Relaxed structures: Nb4VGe3

Films of Nb4VGe3 were cut with (100) or (101) faces. Each has the bulk's composition, and bare surfaces. Indices refer to the conventional cell of the ordered crystal (I4/mcm). The in-plane lattice was held at the bulk's, and all atoms relaxed.

Nb4VGe3 (I4/mcm), relaxed in PBEsol:
{"group": "I4/mcm", "cell": {"a": 10.034, "c": 4.982}, "sites": [["Ge", "4a", 0, 0, 0.25], ["Ge", "8h", 0.158, 0.342, 0.5], ["Nb", "16k", 0.0792, 0.2232, 0], ["V", "4b", 0, 0.5, 0.25]]}

The (100) surface of Nb4VGe3 (I4/mcm), 10.0 Å film, relaxed in r2SCAN:
32
Lattice="10.1051 0 0 0 5.014 0 0 0 22.4962" pbc="T T F"
Nb 5.868 0 6.629
Nb 4.237 2.507 6.629
Ge 8.46 0 7.162
Ge 1.645 2.507 7.162
Nb 2.775 0 7.857
Nb 7.33 2.507 7.857
V 0 1.253 8.706
Ge 5.053 1.253 8.746
V 0 3.76 8.706
Ge 5.053 3.76 8.746
Nb 7.253 0 9.592
Nb 2.852 2.507 9.592
Ge 1.612 0 10.255
Ge 8.493 2.507 10.255
Nb 4.265 0 11.002
Nb 5.84 2.507 11.002
Nb 9.318 0 11.494
Nb 0.787 2.507 11.494
Ge 6.665 0 12.241
Ge 3.44 2.507 12.241
Nb 2.2 0 12.904
Nb 7.905 2.507 12.904
Ge 0 1.253 13.75
Ge 0 3.76 13.75
V 5.053 1.253 13.791
V 5.053 3.76 13.791
Nb 7.827 0 14.639
Nb 2.278 2.507 14.639
Ge 3.408 0 15.335
Ge 6.697 2.507 15.335
Nb 0.816 0 15.867
Nb 9.289 2.507 15.867

The (100) surface of Nb4VGe3 (I4/mcm), 10.0 Å film, relaxed in PBEsol:
32
Lattice="10.0342 0 0 0 4.9821 0 0 0 22.4962" pbc="T T F"
Nb 5.818 0 6.667
Nb 4.216 2.491 6.667
Ge 8.401 0 7.174
Ge 1.633 2.491 7.174
Nb 2.751 0 7.873
Nb 7.283 2.491 7.873
V 0 1.246 8.732
V 0 3.737 8.732
Ge 5.017 1.246 8.774
Ge 5.017 3.737 8.774
Nb 7.214 0 9.594
Nb 2.821 2.491 9.594
Ge 1.611 0 10.27
Ge 8.424 2.491 10.27
Nb 4.235 0 11.008
Nb 5.799 2.491 11.008
Nb 9.252 0 11.488
Nb 0.782 2.491 11.488
Ge 6.628 0 12.226
Ge 3.406 2.491 12.226
Nb 2.196 0 12.902
Nb 7.838 2.491 12.902
Ge 0 1.246 13.723
Ge 0 3.737 13.723
V 5.017 1.246 13.764
V 5.017 3.737 13.764
Nb 7.769 0 14.624
Nb 2.266 2.491 14.624
Ge 3.384 0 15.322
Ge 6.65 2.491 15.322
Nb 0.801 0 15.829
Nb 9.233 2.491 15.829

The (101) surface of Nb4VGe3 (I4/mcm), 11.2 Å film, relaxed in r2SCAN:
40
Lattice="7.5724 0.0005 0 -0.8305 7.5267 0 0 0 23.4494" pbc="T T F"
Ge 6.311 1.098 6.869
Nb 1.227 2.008 6.851
Ge 4.665 4.809 6.935
V 2.134 4.719 7.34
Nb -0.643 6.39 7.264
Nb 3.885 2.361 7.516
Ge 1.791 7.364 7.506
Nb 6.874 3.632 8.035
Nb 4.15 6.893 8.589
Ge 1.652 3.128 9.23
Nb 0.348 0.714 9.288
Ge 5.548 1.826 9.432
V 1.3 5.642 9.427
Nb 4.088 4.161 9.64
Ge 6.316 5.747 9.892
Nb 3.06 1.013 10.147
Nb 7.07 3.418 11.003
Ge 2.98 6.237 11.302
Nb 6.043 0.265 11.581
Ge 4.605 2.539 11.725
V 0.449 6.353 11.725
Nb 2.187 3.718 11.868
Ge 0.887 1.329 12.147
Nb 5.208 5.086 12.446
Nb 3.258 0.836 13.302
Ge 0.033 4.591 13.557
Nb 6.274 2.203 13.809
Ge 3.793 3.398 14.018
V -0.351 7.121 14.023
Nb 2.427 5.635 14.161
Ge 4.684 7.195 14.219
Nb 1.41 2.564 14.86
Nb 5.442 4.915 15.414
Ge 2.137 0.271 15.944
Nb 4.507 1.804 15.934
V 7.043 0.322 16.109
Nb 0.606 5.272 16.185
Ge 6.855 2.848 16.515
Ge 2.985 4.077 16.581
Nb 3.617 6.65 16.598

The (101) surface of Nb4VGe3 (I4/mcm), 11.2 Å film, relaxed in PBEsol:
40
Lattice="7.5198 0 0 -0.8252 7.4744 0 0 0 23.4494" pbc="T T F"
Ge 6.26 1.081 6.891
Nb 1.219 2.009 6.869
Ge 4.633 4.784 6.966
Nb -0.641 6.34 7.296
V 2.114 4.687 7.376
Nb 3.849 2.342 7.533
Ge 1.776 7.321 7.549
Nb 6.829 3.6 8.052
Nb 4.123 6.848 8.623
Ge 1.642 3.102 9.248
Nb 0.348 0.71 9.304
Ge 5.506 1.815 9.442
V 1.293 5.603 9.445
Nb 4.059 4.136 9.655
Ge 6.268 5.705 9.908
Nb 3.032 1.006 10.175
Nb 7.025 3.393 11.005
Ge 2.963 6.19 11.311
Nb 5.998 0.262 11.578
Ge 4.578 2.527 11.725
V 0.448 6.312 11.725
Nb 2.17 3.69 11.871
Ge 0.877 1.324 12.139
Nb 5.171 5.054 12.445
Nb 3.236 0.823 13.275
Ge 0.032 4.556 13.541
Nb 6.235 2.188 13.795
Ge 3.769 3.371 14.008
V -0.349 7.073 14.004
Nb 2.411 5.598 14.146
Ge 4.646 7.146 14.201
Nb 1.403 2.549 14.826
Nb 5.398 4.882 15.397
Ge 2.13 0.268 15.901
Nb 4.475 1.782 15.916
V 6.996 0.314 16.074
Nb 0.596 5.232 16.153
Ge 6.816 2.829 16.483
Ge 2.957 4.04 16.559
Nb 3.607 6.605 16.581
